Relaxed structures from a DFT study of the intrinsic stacking fault on (111) in a random zinc-blende ZnSe0.5Te0.5 alloy

They can include metastable forms and reference structures, such as a clean host or a free molecule. Learned potentials proposed many of the starting structures, and made any amorphous part.

The alloy (36 Se, 36 Te and 72 Zn atoms), relaxed in r2SCAN:
144
Lattice="12.5 -7.2169 0 0 14.4337 0 -2.0833 1.2028 20.4417" pbc="T T T"
Zn 8.224 2.344 0.328
Zn 4.128 2.466 0.314
Zn 6.353 5.949 0.325
Zn 8.419 9.531 0.328
Zn 10.273 -1.287 0.42
Zn 6.217 -1.124 0.369
Zn 10.349 6.087 0.403
Zn 2.193 -1.079 0.531
Zn 0.011 2.55 0.496
Zn 2.103 5.886 0.562
Zn 0.002 9.636 0.551
Zn 4.215 9.564 0.616
Se 10.46 -1.214 2.906
Te 8.339 -4.787 2.955
Te 6.205 -1.251 3.011
Se 2.086 -1.185 3.014
Te 4.06 2.397 2.961
Te 8.393 2.372 2.967
Se 0.054 2.469 2.992
Se 2.051 6.029 3.04
Te 6.198 6.032 2.954
Te 10.498 6.015 3.03
Se 0.051 9.61 3.016
Se 4.103 9.587 3.08
Zn 10.528 -3.545 3.722
Zn -0.014 7.224 3.701
Zn 2.073 10.861 3.74
Zn 8.438 -0.108 3.806
Zn 6.224 3.565 3.831
Zn 0.119 0.106 3.851
Zn 10.561 3.54 3.938
Zn 1.992 3.717 3.916
Zn 4.045 7.246 3.908
Zn 8.34 7.212 3.87
Zn 6.13 10.725 3.945
Zn 4.074 -0.049 3.952
Te 10.466 -3.617 6.332
Se 0.069 -0.018 6.343
Te 0.023 7.228 6.346
Se 4.107 -0.023 6.43
Te 8.328 0.003 6.422
Se 2.1 3.599 6.394
Te 6.175 3.597 6.432
Se 10.482 3.604 6.429
Se 4.167 7.223 6.399
Se 6.179 10.81 6.436
Te 2.099 10.878 6.37
Te 8.308 7.233 6.458
Zn 10.571 -6.077 7.168
Zn 8.256 -2.5 7.198
Zn 2.064 1.205 7.156
Zn 8.42 4.722 7.175
Zn 2.187 8.403 7.217
Zn 4.223 -2.347 7.307
Zn 6.11 1.127 7.277
Zn 0.112 4.768 7.252
Zn 4.047 4.9 7.278
Zn 6.127 8.483 7.311
Zn -0.048 12.084 7.283
Zn 10.45 1.285 7.358
Se 6.208 1.171 9.749
Te 8.293 -2.384 9.812
Te 2.095 1.171 9.781
Se 10.425 1.229 9.833
Te 8.318 4.758 9.778
Se 4.159 4.86 9.766
Te 10.441 8.397 9.791
Te 2.129 8.458 9.846
Se 6.17 8.46 9.796
Se 0.022 11.985 9.781
Se 4.151 12.016 9.799
Te 0.058 4.851 9.876
Zn 8.288 2.252 10.542
Zn 4.262 2.489 10.508
Zn 6.164 6.093 10.541
Zn 6.102 -1.154 10.585
Zn 10.513 5.922 10.608
Zn 8.227 9.547 10.621
Zn 2.084 13.103 10.641
Zn 10.425 -1.093 10.726
Zn -0.073 9.66 10.671
Zn 4.251 9.715 10.748
Zn 0.007 2.417 10.815
Zn 2.218 6.012 10.794
Te 4.086 2.436 13.126
Se 2.059 13.16 13.133
Te 6.194 -1.258 13.203
Se 10.495 -1.193 13.219
Te 8.377 2.331 13.16
Te 10.496 6.009 13.213
Te 6.188 6.071 13.185
Se 0.073 9.576 13.159
Se 4.118 9.633 13.245
Te 8.342 -4.788 13.252
Se 0.006 2.467 13.269
Se 2.062 6.087 13.263
Zn 8.419 -0.128 14.039
Zn 4.022 -0.038 13.989
Zn 0.152 0.08 13.969
Zn 10.581 3.513 13.979
Zn 6.241 3.587 14.037
Zn 1.987 3.737 14.018
Zn -0.001 7.239 14.036
Zn 2.066 10.82 14.002
Zn 10.499 -3.523 14.105
Zn 4.056 7.293 14.123
Zn 8.351 7.203 14.165
Zn 6.132 10.731 14.17
Se 0.029 7.203 16.539
Se 2.113 10.749 16.49
Se 10.389 -3.562 16.604
Te 4.128 -0.052 16.614
Te 0.014 0.02 16.588
Te 10.505 3.577 16.586
Te 6.246 3.664 16.643
Se 4.153 7.295 16.607
Se 8.31 7.29 16.624
Se 6.246 10.734 16.644
Te 8.364 -0.094 16.655
Te 2.023 3.7 16.653
Zn 2.054 8.413 17.329
Zn 10.344 -5.921 17.369
Zn 8.412 4.949 17.391
Zn 6.227 8.398 17.442
Zn 4.151 11.848 17.357
Zn 0.178 11.966 17.44
Zn 8.304 -2.563 17.524
Zn 10.548 1.116 17.463
Zn -0.147 4.904 17.517
Zn 4.14 4.986 17.512
Zn 2.074 1.245 17.611
Zn 6.254 1.187 17.561
Se 6.257 8.392 19.937
Te 10.436 -5.918 20.013
Se 8.338 -2.441 20.026
Se 6.202 1.177 20.035
Se -0.035 4.831 20.017
Se 4.139 4.8 19.989
Te 8.306 4.819 20.002
Te 2.081 8.366 19.978
Te 4.18 12.005 19.98
Te 10.401 1.138 20.09
Se 2.106 1.288 20.066
Te 0.068 12.067 20.089

The alloy (36 Se, 36 Te and 72 Zn atoms), relaxed in r2SCAN:
144
Lattice="12.5 -7.2169 0 0 14.4337 0 0 -2.4056 20.4412" pbc="T T T"
Zn 10.275 -1.292 0.322
Zn 8.196 2.342 0.322
Zn 12.492 -4.668 0.442
Zn 6.222 -1.117 0.358
Zn 10.316 6.093 0.376
Zn 8.421 9.509 0.365
Zn 0.026 9.611 0.434
Zn 2.204 -1.092 0.531
Zn 4.147 2.474 0.452
Zn 2.088 5.896 0.533
Zn 6.356 5.943 0.499
Zn 4.22 9.597 0.607
Se 0.076 2.447 2.92
Te 8.319 -4.886 3.008
Se 2.145 -1.151 3.016
Te 6.14 -1.226 2.992
Te 10.467 -1.237 2.961
Te 8.23 2.414 2.955
Se 4.122 2.457 2.969
Se 2.141 5.985 3.001
Se 6.208 5.988 3.003
Te 10.394 6.074 2.99
Te 0.092 9.607 3.055
Se 4.167 9.602 3.065
Zn 0.117 0.09 3.698
Zn 2.093 3.631 3.738
Zn 4.173 7.209 3.737
Zn 10.53 -3.709 3.815
Zn 8.301 -0.049 3.845
Zn 10.402 3.6 3.816
Zn 6.175 -3.684 3.942
Zn 4.078 0.141 3.888
Zn 6.103 3.664 3.887
Zn 0.149 7.126 3.937
Zn 2.207 10.918 3.882
Zn 8.19 7.118 3.987
Te 0.052 -0.004 6.317
Se 6.198 -3.638 6.425
Te 10.413 -3.606 6.429
Se 4.186 0.005 6.376
Te 8.263 -0.011 6.441
Te 2.115 3.618 6.37
Se 6.244 3.622 6.385
Te 10.387 3.621 6.421
Se 0.069 7.202 6.429
Te 4.188 7.253 6.369
Se 2.156 10.807 6.363
Se 8.253 7.199 6.462
Zn 4.158 -2.393 7.144
Zn 10.343 -6.111 7.2
Zn 10.511 1.118 7.169
Zn 4.277 4.791 7.24
Zn 0.143 11.967 7.153
Zn 8.194 -2.483 7.28
Zn 2.197 1.153 7.254
Zn 6.131 1.299 7.269
Zn 8.211 4.863 7.307
Zn 2.041 8.466 7.281
Zn 6.297 8.478 7.318
Zn 0.034 4.89 7.368
Te 10.376 -5.99 9.814
Te 4.18 -2.433 9.773
Se 8.289 -2.435 9.751
Te 10.403 1.157 9.772
Se 6.243 1.255 9.759
Se 0.007 4.84 9.842
Se 8.255 4.851 9.793
Se 2.105 8.377 9.78
Se 6.229 8.409 9.805
Te 0.021 12.011 9.778
Te 2.141 1.244 9.876
Te 4.213 4.85 9.861
Zn 10.368 -1.349 10.542
Zn 6.343 -1.115 10.506
Zn 8.247 2.486 10.539
Zn 8.183 -4.76 10.586
Zn 10.311 5.94 10.622
Zn 0.097 9.538 10.603
Zn 4.164 9.498 10.642
Zn 0.01 2.516 10.73
Zn 2.01 6.054 10.678
Zn 6.338 6.106 10.75
Zn 2.089 -1.191 10.807
Zn 4.304 2.399 10.795
Te 6.169 -1.176 13.125
Se 4.141 9.547 13.133
Te 8.271 -4.87 13.203
Te 10.454 -1.273 13.159
Se 0.085 2.417 13.223
Te 8.273 2.463 13.183
Se 2.157 5.966 13.165
Se 6.204 6.018 13.246
Te 0.079 9.625 13.209
Se 2.093 -1.14 13.263
Se 4.15 2.472 13.263
Te 10.431 6.038 13.253
Zn 10.499 -3.738 14.023
Zn 6.099 -3.65 13.992
Zn 8.316 -0.017 14.041
Zn 4.074 0.124 14.022
Zn 2.093 3.627 14.04
Zn 0.161 7.128 13.968
Zn 4.153 7.204 14.006
Zn 2.238 10.91 13.966
Zn 0.089 0.087 14.109
Zn 6.14 3.679 14.126
Zn 10.433 3.597 14.17
Zn 8.216 7.117 14.167
Se 2.137 3.586 16.545
Se 4.207 7.131 16.496
Se 12.482 -7.17 16.61
Te 6.195 -3.658 16.619
Te 10.439 -3.706 16.634
Te 8.309 0.069 16.649
Se 6.233 3.681 16.614
Se 10.382 3.686 16.63
Se 8.324 7.116 16.639
Te 0.084 7.198 16.571
Te 2.105 10.859 16.583
Te 4.114 0.094 16.66
Zn 10.482 1.341 17.389
Zn 0.14 4.72 17.398
Zn 4.155 4.801 17.369
Zn 12.425 4.899 17.366
Zn 6.24 8.242 17.363
Zn 2.272 8.365 17.403
Zn 10.379 -6.183 17.497
Zn 8.329 -2.416 17.534
Zn 1.953 1.286 17.541
Zn 8.292 4.784 17.459
Zn 4.153 -2.345 17.64
Zn 6.208 1.391 17.558
Se 10.4 -6.07 19.993
Te 12.493 -2.49 20.01
Se 8.278 -2.422 20.003
Te 0.016 -2.331 20.008
Se 2.072 1.206 20.047
Se 6.2 1.221 20.046
Te 10.373 1.203 19.998
Te 4.196 4.757 20.033
Se 8.294 4.775 19.96
Te 6.288 8.401 19.987
Te 2.171 8.467 20.042
Se 4.189 -2.289 20.102

The alloy (36 Se, 36 Te and 72 Zn atoms), relaxed in r2SCAN:
144
Lattice="12.5 -7.2169 0 0 14.4337 0 2.0833 1.2028 20.4407" pbc="T T T"
Zn 12.472 -4.655 0.34
Zn 8.197 2.334 0.347
Zn 10.244 -1.31 0.352
Zn 2.203 -1.094 0.393
Zn 12.528 2.409 0.413
Zn 4.166 2.478 0.448
Zn 10.327 6.098 0.376
Zn 6.242 -1.093 0.499
Zn 2.099 5.887 0.499
Zn 6.364 5.957 0.497
Zn 8.429 9.524 0.501
Zn 4.199 9.59 0.579
Te 12.487 -4.73 2.965
Te 10.349 -1.272 3
Se 6.233 -1.197 2.992
Te 8.216 2.365 2.986
Te 12.587 2.383 3.029
Se 4.216 2.451 2.96
Se 2.172 6.001 2.959
Se 6.239 6.041 2.996
Te 10.33 6.056 2.992
Se 4.227 9.598 3.032
Se 8.285 9.583 3.006
Te 2.181 13.231 3.023
Zn 2.212 3.661 3.738
Zn 4.192 7.221 3.727
Zn 6.261 10.848 3.711
Zn 12.602 -0.127 3.787
Zn 10.38 3.567 3.822
Zn 12.51 7.239 3.817
Zn 4.288 0.103 3.862
Zn 6.151 3.722 3.882
Zn 8.193 7.275 3.926
Zn 10.269 -3.708 3.97
Zn 8.22 -0.078 3.958
Zn 2.256 10.765 3.97
Se 4.242 -0.016 6.35
Te 2.14 3.592 6.344
Se 8.271 -0.032 6.433
Te 12.492 -0.007 6.411
Se 6.263 3.605 6.372
Te 10.34 3.598 6.428
Te 4.201 7.227 6.363
Se 8.326 7.232 6.41
Te 12.481 7.238 6.421
Se 2.16 10.826 6.45
Te 6.276 10.876 6.351
Se 10.34 -3.629 6.45
Zn 12.424 -2.506 7.199
Zn 2.237 1.131 7.173
Zn 6.234 1.214 7.151
Zn 12.586 4.732 7.163
Zn 6.355 8.415 7.235
Zn 8.385 -2.351 7.317
Zn 10.276 1.124 7.267
Zn 4.285 4.765 7.257
Zn 8.209 4.9 7.27
Zn 10.302 8.475 7.309
Zn 4.135 12.084 7.287
Zn 2.114 8.496 7.354
Se 10.37 1.169 9.741
Se 8.313 -2.42 9.804
Te 12.457 -2.385 9.813
Te 2.104 1.18 9.793
Te 6.258 1.172 9.778
Te 12.483 4.763 9.769
Se 8.322 4.856 9.76
Se 2.088 8.447 9.832
Se 10.339 8.456 9.794
Se 4.19 11.985 9.785
Te 4.224 4.853 9.879
Te 6.293 8.46 9.858
Zn 12.447 2.256 10.532
Zn 8.426 2.486 10.506
Zn 10.326 6.089 10.536
Zn 12.391 -4.886 10.627
Zn 6.25 -1.33 10.645
Zn 10.266 -1.154 10.584
Zn 2.178 13.139 10.611
Zn 2.09 6.126 10.726
Zn 4.091 9.661 10.678
Zn 8.421 9.711 10.747
Zn 4.172 2.418 10.812
Zn 6.386 6.009 10.796
Se 6.227 -1.279 13.134
Te 12.535 2.335 13.149
Te 8.254 2.426 13.126
Te 10.357 -1.262 13.202
Se 2.166 6.031 13.219
Te 10.353 6.065 13.18
Se 4.244 9.58 13.167
Se 8.289 9.623 13.243
Te 2.163 13.234 13.217
Te 12.509 -4.786 13.258
Se 4.176 2.475 13.265
Se 6.235 6.084 13.266
Zn 12.581 -0.125 14.026
Zn 8.186 -0.047 13.998
Zn 4.326 0.09 13.963
Zn 10.4 3.586 14.043
Zn 6.162 3.734 14.018
Zn 4.174 7.24 14.039
Zn 2.239 10.731 13.964
Zn 6.247 10.814 14.008
Zn 2.168 3.702 14.105
Zn 8.228 7.286 14.13
Zn 10.292 -3.708 14.171
Zn 12.507 7.203 14.165
Se 4.214 7.2 16.542
Se 6.314 10.741 16.499
Se 10.391 -3.708 16.647
Te 8.285 -0.061 16.627
Te 12.515 -0.097 16.638
Te 4.199 0.038 16.577
Se 2.056 3.662 16.601
Se 8.327 7.288 16.619
Se 12.448 7.289 16.625
Te 2.154 10.794 16.566
Te 6.206 3.699 16.656
Te 10.391 3.666 16.652
Zn 1.997 1.284 17.322
Zn 8.333 -2.574 17.425
Zn 12.559 4.946 17.39
Zn 2.213 8.321 17.419
Zn 6.241 8.407 17.354
Zn 4.354 11.961 17.354
Zn 12.442 -2.576 17.489
Zn 4.043 4.895 17.518
Zn 10.375 8.406 17.488
Zn 10.405 1.187 17.554
Zn 6.259 1.262 17.644
Zn 8.297 5 17.56
Te 2.087 1.279 19.95
Se 12.441 -2.461 19.982
Se 10.35 1.186 20.026
Se 4.17 4.808 20.017
Se 8.299 4.84 20.049
Te 12.446 4.815 20.001
Te 2.054 8.324 20.035
Te 6.287 8.363 20.009
Se 10.385 8.419 19.999
Te 4.253 12.058 19.979
Te 8.389 -2.4 20.071
Se 6.315 1.319 20.108

The alloy (36 Se, 36 Te and 72 Zn atoms), relaxed in r2SCAN:
144
Lattice="12.5 -7.2169 0 0 14.4337 0 0 -2.4056 20.4396" pbc="T T T"
Zn 10.272 -5.968 0.341
Zn 8.449 -2.356 0.292
Zn 6.26 1.248 0.313
Zn 10.314 1.136 0.352
Zn 2.18 1.259 0.446
Zn 4.144 4.684 0.449
Zn 8.168 4.908 0.356
Zn 0.001 12.049 0.363
Zn 0.006 4.651 0.471
Zn 6.341 8.374 0.521
Zn 4.216 -2.28 0.588
Zn 2.1 8.395 0.585
Te 8.324 -2.43 2.928
Se 2.149 1.235 2.937
Se 4.123 4.813 2.943
Te 10.384 -5.979 2.967
Te 6.163 1.241 2.957
Te 10.479 1.159 2.985
Se 0.09 4.8 2.96
Te 8.22 4.896 2.993
Se 2.139 8.371 3.048
Se 6.206 8.426 3.01
Te 0.099 12.013 2.973
Se 4.168 -2.425 3.081
Zn 0.121 0.087 3.725
Zn 2.111 3.595 3.729
Zn 4.186 7.174 3.724
Zn 10.552 -3.501 3.81
Zn 8.289 0.01 3.836
Zn 10.391 3.655 3.804
Zn 6.182 -3.67 3.878
Zn 4.071 -0.059 3.891
Zn 6.093 3.679 3.937
Zn 0.147 7.13 3.885
Zn 2.199 10.71 3.885
Zn 8.209 7.333 3.984
Te 0.052 -0.011 6.344
Se 6.203 -3.642 6.384
Te 10.415 -3.556 6.429
Se 4.18 -0.047 6.382
Te 8.248 -0.002 6.44
Te 2.126 3.61 6.368
Se 6.248 3.62 6.423
Te 10.384 3.634 6.416
Se 0.068 7.204 6.397
Te 4.201 7.239 6.369
Se 2.141 10.746 6.371
Se 8.273 7.252 6.461
Zn 4.15 -2.442 7.135
Zn 10.36 -6.067 7.203
Zn 10.509 1.121 7.155
Zn 0.147 11.951 7.164
Zn 8.179 -2.473 7.284
Zn 2.207 1.142 7.254
Zn 6.116 1.285 7.279
Zn 4.277 4.787 7.264
Zn 8.218 4.896 7.295
Zn 2.041 8.427 7.298
Zn 6.299 8.49 7.317
Zn 0.049 4.903 7.365
Te 10.38 -5.976 9.816
Te 4.176 -2.451 9.767
Se 8.282 -2.434 9.752
Se 6.236 1.248 9.766
Te 10.403 1.156 9.759
Se 0.014 4.843 9.839
Se 8.258 4.861 9.782
Se 2.104 8.361 9.794
Se 6.229 8.412 9.804
Te 0.02 12.001 9.787
Te 2.146 1.237 9.877
Te 4.212 4.845 9.882
Zn 10.368 -1.35 10.531
Zn 6.333 -1.123 10.508
Zn 8.246 2.49 10.521
Zn 8.181 -4.758 10.589
Zn 10.312 5.948 10.616
Zn 0.094 9.527 10.611
Zn 4.163 9.489 10.65
Zn 0.017 2.52 10.729
Zn 2.009 6.048 10.7
Zn 6.342 6.109 10.748
Zn 2.092 -1.201 10.805
Zn 4.302 2.392 10.81
Te 10.455 -1.269 13.149
Te 6.163 -1.18 13.126
Se 4.142 9.545 13.14
Te 8.275 -4.862 13.206
Se 0.087 2.422 13.22
Te 8.269 2.467 13.166
Se 2.154 5.965 13.186
Se 6.208 6.023 13.245
Te 10.425 6.045 13.249
Te 0.073 9.621 13.218
Se 2.092 -1.146 13.261
Se 4.148 2.466 13.278
Zn 6.1 -3.651 14
Zn 10.505 -3.729 14.025
Zn 8.316 -0.015 14.022
Zn 4.069 0.115 14.033
Zn 0.155 7.125 13.988
Zn 4.157 7.203 14.009
Zn 2.236 10.904 13.969
Zn 0.089 0.089 14.096
Zn 2.092 3.623 14.054
Zn 6.141 3.683 14.12
Zn 10.423 3.601 14.162
Zn 8.215 7.127 14.173
Se 4.216 7.125 16.496
Se 12.481 -7.172 16.592
Te 6.209 -3.661 16.628
Te 10.449 -3.694 16.637
Te 8.306 0.07 16.628
Se 2.134 3.571 16.558
Se 6.234 3.682 16.605
Se 10.362 3.693 16.623
Se 8.324 7.138 16.648
Te 0.068 7.189 16.594
Te 2.099 10.839 16.586
Te 4.11 0.062 16.671
Zn 12.414 4.894 17.333
Zn 10.462 1.352 17.385
Zn 0.147 4.713 17.427
Zn 4.153 4.793 17.359
Zn 6.236 8.249 17.384
Zn 2.272 8.34 17.396
Zn 10.394 -6.167 17.488
Zn 8.343 -2.401 17.528
Zn 1.952 1.26 17.537
Zn 6.203 1.386 17.522
Zn 8.278 4.812 17.455
Zn 4.154 -2.389 17.647
Te 12.493 -9.531 19.957
Se 10.435 -6.039 19.974
Se 8.286 -2.399 19.988
Se 2.073 1.18 20.039
Se 6.199 1.217 19.994
Te 10.33 1.234 19.989
Te 0.014 4.725 20.039
Te 4.194 4.755 20.011
Se 8.289 4.827 19.951
Te 2.174 8.422 20.026
Te 6.27 8.416 20.011
Se 4.195 -2.363 20.103

The alloy (36 Se, 36 Te and 72 Zn atoms), relaxed in r2SCAN:
144
Lattice="12.5 -7.2169 0 0 14.4337 0 2.0833 1.2028 20.4392" pbc="T T T"
Zn 8.47 -2.341 0.32
Zn 10.291 1.137 0.337
Zn 6.273 1.238 0.353
Zn 2.173 1.253 0.446
Zn 4.144 4.68 0.434
Zn 12.5 4.831 0.39
Zn 8.17 4.906 0.354
Zn 10.272 8.48 0.354
Zn 12.49 -2.581 0.485
Zn 4.205 -2.273 0.545
Zn 6.342 8.363 0.5
Zn 2.111 8.407 0.561
Se 2.143 1.214 2.934
Se 4.123 4.81 2.923
Se 12.554 -2.45 2.974
Te 8.363 -2.401 2.964
Te 6.195 1.211 3.011
Te 10.439 1.158 2.963
Te 12.592 4.794 3.007
Te 8.219 4.895 2.988
Se 2.157 8.392 3.02
Se 6.215 8.409 2.981
Te 10.387 8.477 2.987
Se 4.148 12.006 3.023
Zn 12.642 -0.075 3.746
Zn 2.113 3.586 3.689
Zn 4.184 7.172 3.709
Zn 6.177 10.776 3.74
Zn 10.376 3.636 3.809
Zn 12.607 7.308 3.755
Zn 4.067 -0.089 3.871
Zn 6.088 3.677 3.926
Zn 2.21 10.72 3.911
Zn 10.53 -3.522 3.955
Zn 8.321 0.004 3.999
Zn 8.225 7.332 3.972
Te 2.128 3.574 6.315
Se 10.395 -3.577 6.442
Se 4.182 -0.073 6.361
Te 12.498 0.015 6.386
Se 6.257 3.584 6.406
Te 10.333 3.61 6.424
Te 4.218 7.21 6.356
Se 8.348 7.246 6.447
Te 12.492 7.249 6.379
Se 2.149 10.804 6.413
Te 6.267 10.858 6.381
Se 8.283 -0.017 6.463
Zn 6.197 1.179 7.135
Zn 12.591 4.74 7.14
Zn 12.462 -2.471 7.22
Zn 2.219 1.129 7.202
Zn 8.4 -2.351 7.299
Zn 10.29 1.141 7.287
Zn 4.269 4.749 7.251
Zn 8.207 4.902 7.286
Zn 6.359 8.401 7.265
Zn 2.126 8.488 7.341
Zn 10.336 8.51 7.288
Zn 4.109 12.046 7.309
Te 12.486 4.772 9.748
Se 8.319 -2.42 9.794
Te 12.47 -2.367 9.826
Te 2.1 1.181 9.812
Te 6.25 1.16 9.768
Se 10.378 1.178 9.752
Se 8.323 4.858 9.77
Se 2.094 8.448 9.823
Se 10.35 8.471 9.777
Se 4.183 11.974 9.801
Te 4.219 4.847 9.875
Te 6.294 8.454 9.882
Zn 12.46 2.267 10.527
Zn 8.417 2.482 10.499
Zn 10.332 6.102 10.521
Zn 12.391 -4.873 10.63
Zn 6.251 -1.338 10.643
Zn 10.266 -1.149 10.582
Zn 2.174 13.136 10.619
Zn 2.1 6.135 10.737
Zn 4.088 9.654 10.694
Zn 8.428 9.715 10.744
Zn 4.176 2.415 10.817
Zn 6.38 5.999 10.804
Se 6.224 -1.282 13.134
Te 12.538 2.34 13.145
Te 8.245 2.426 13.12
Te 10.356 -1.255 13.202
Se 2.168 6.031 13.226
Te 10.353 6.074 13.165
Se 4.236 9.572 13.182
Se 8.291 9.628 13.242
Te 2.156 13.226 13.225
Te 12.506 -4.78 13.26
Se 4.174 2.465 13.27
Se 6.229 6.074 13.274
Zn 12.584 -0.12 14.024
Zn 8.181 -0.045 13.996
Zn 4.319 0.079 13.97
Zn 10.397 3.592 14.019
Zn 6.154 3.725 14.034
Zn 2.237 10.728 13.989
Zn 6.242 10.811 14.006
Zn 2.17 3.698 14.103
Zn 4.174 7.232 14.055
Zn 8.224 7.288 14.119
Zn 10.293 -3.698 14.174
Zn 12.506 7.208 14.164
Se 6.305 10.74 16.495
Se 10.406 -3.685 16.648
Te 8.289 -0.051 16.623
Te 12.533 -0.082 16.637
Te 4.186 0.023 16.588
Se 2.064 3.654 16.599
Te 10.394 3.681 16.627
Se 4.215 7.182 16.558
Se 8.322 7.288 16.605
Se 12.448 7.303 16.624
Te 2.151 10.794 16.594
Te 6.196 3.679 16.671
Zn 1.997 1.286 17.341
Zn 6.238 8.404 17.346
Zn 8.326 -2.57 17.394
Zn 12.55 4.963 17.386
Zn 2.23 8.32 17.442
Zn 4.352 11.954 17.38
Zn 12.474 -2.556 17.483
Zn 10.421 1.208 17.518
Zn 4.035 4.872 17.542
Zn 8.292 4.991 17.529
Zn 10.365 8.422 17.454
Zn 6.243 1.232 17.648
Se 10.383 8.434 19.949
Te 8.37 -2.403 20.023
Se 12.514 -2.429 19.969
Se 10.36 1.204 19.977
Te 2.068 1.291 19.968
Se 4.149 4.786 20.043
Se 8.287 4.813 20.004
Te 12.418 4.845 19.989
Te 6.279 8.359 19.992
Te 4.245 12.037 20.006
Se 6.285 1.261 20.105
Te 2.092 8.329 20.056

The alloy (36 Se, 36 Te and 72 Zn atoms), relaxed in r2SCAN:
144
Lattice="12.5 -7.2169 0 0 14.4337 0 -2.0833 1.2028 20.4419" pbc="T T T"
Zn 8.45 -2.355 0.298
Zn 6.26 1.232 0.294
Zn 10.305 1.156 0.331
Zn 8.193 4.887 0.347
Zn 10.296 8.454 0.321
Zn -0.018 12.061 0.395
Zn 2.164 1.259 0.518
Zn 0.019 4.634 0.465
Zn 4.119 4.693 0.462
Zn 6.316 8.374 0.516
Zn 4.225 -2.268 0.551
Zn 2.123 8.389 0.567
Te 10.429 -5.992 2.94
Te 8.325 -2.421 2.94
Te 6.162 1.204 2.928
Se 0.117 4.776 2.948
Se 4.184 -2.408 3.031
Se 2.121 1.233 3.035
Te 10.47 1.199 2.961
Se 4.07 4.84 2.964
Te 8.264 4.854 2.979
Se 2.176 8.373 3.025
Se 6.158 8.437 3.006
Te 0.063 12.028 3.013
Zn 0.143 7.138 3.739
Zn 10.562 -3.514 3.759
Zn 8.314 0.032 3.846
Zn 6.064 3.673 3.786
Zn 4.18 7.177 3.849
Zn 8.205 7.342 3.816
Zn 2.212 10.735 3.777
Zn 4.073 -0.075 3.904
Zn 0.104 0.061 3.889
Zn 2.11 3.593 3.861
Zn 6.167 10.779 3.882
Zn 10.414 3.634 3.972
Te 10.477 -3.611 6.366
Se 4.108 -0.039 6.4
Se 2.127 3.575 6.362
Te 6.151 3.606 6.403
Te 0.06 7.212 6.378
Se 4.203 7.206 6.368
Te 8.301 7.259 6.421
Te 2.124 10.842 6.406
Se 6.19 10.823 6.396
Se 0.056 14.399 6.376
Te 8.299 0.031 6.455
Se 10.453 3.623 6.455
Zn 2.071 1.19 7.145
Zn 10.561 -6.076 7.186
Zn 8.254 -2.488 7.197
Zn 8.384 4.749 7.169
Zn 2.233 8.369 7.242
Zn 4.239 -2.352 7.306
Zn 6.077 1.145 7.29
Zn 10.455 1.287 7.346
Zn 0.149 4.746 7.255
Zn 4.05 4.898 7.286
Zn 6.135 8.499 7.298
Zn -0.043 12.065 7.289
Te 8.288 -2.375 9.812
Te 2.094 1.164 9.773
Se 6.194 1.183 9.756
Se 10.428 1.231 9.827
Te 8.303 4.77 9.77
Se 4.152 4.862 9.77
Te 10.431 8.393 9.803
Se 6.169 8.472 9.784
Se 0.021 11.976 9.789
Se 4.157 12.019 9.798
Te 0.068 4.842 9.879
Te 2.141 8.447 9.867
Zn 8.286 2.26 10.529
Zn 4.248 2.493 10.516
Zn 6.154 6.106 10.534
Zn 6.099 -1.144 10.592
Zn 10.507 5.914 10.611
Zn 8.221 9.556 10.623
Zn 2.086 13.098 10.64
Zn 10.431 -1.093 10.715
Zn -0.068 9.651 10.678
Zn 0.008 2.408 10.814
Zn 2.217 6.003 10.816
Zn 4.257 9.721 10.753
Te 8.373 2.337 13.148
Te 4.081 2.429 13.132
Se 2.062 13.15 13.132
Te 6.192 -1.254 13.21
Se 10.504 -1.191 13.211
Te 10.49 6.007 13.218
Te 6.187 6.076 13.176
Se 0.076 9.568 13.169
Se 4.124 9.631 13.249
Te 8.342 -4.781 13.253
Se 0.01 2.461 13.268
Se 2.066 6.074 13.282
Zn 8.425 -0.123 14.022
Zn 4.015 -0.044 14.003
Zn 0.155 0.073 13.962
Zn 10.579 3.509 13.979
Zn 6.234 3.593 14.027
Zn 1.987 3.724 14.037
Zn 0.006 7.23 14.05
Zn 2.071 10.811 14.007
Zn 10.506 -3.52 14.098
Zn 4.059 7.291 14.125
Zn 8.343 7.211 14.166
Zn 6.132 10.734 14.176
Se 2.125 10.738 16.497
Se 10.396 -3.562 16.595
Te 8.367 -0.086 16.634
Te 0.016 0.01 16.578
Te 4.117 -0.048 16.632
Te 10.488 3.574 16.585
Te 6.22 3.683 16.633
Se 0.044 7.177 16.557
Se 4.154 7.291 16.61
Se 8.281 7.311 16.626
Te 2.03 3.675 16.673
Se 6.24 10.746 16.65
Zn 10.341 -5.93 17.33
Zn 2.067 8.4 17.341
Zn 10.561 1.103 17.439
Zn 8.388 4.964 17.36
Zn 4.153 11.858 17.377
Zn 0.179 11.951 17.409
Zn 8.307 -2.556 17.492
Zn 6.26 1.206 17.518
Zn -0.13 4.863 17.54
Zn 4.118 4.998 17.542
Zn 6.193 8.423 17.471
Zn 2.057 1.228 17.649
Te 10.43 -5.927 19.957
Te 4.193 -2.412 20.002
Se 8.352 -2.432 19.977
Se 6.206 1.204 19.976
Se -0.006 4.77 20.047
Se 4.108 4.827 20.016
Te 8.264 4.847 19.958
Te 2.113 8.353 19.989
Se 6.204 8.433 19.969
Te 0.076 12.038 20.041
Te 10.43 1.113 20.054
Se 2.09 1.26 20.106
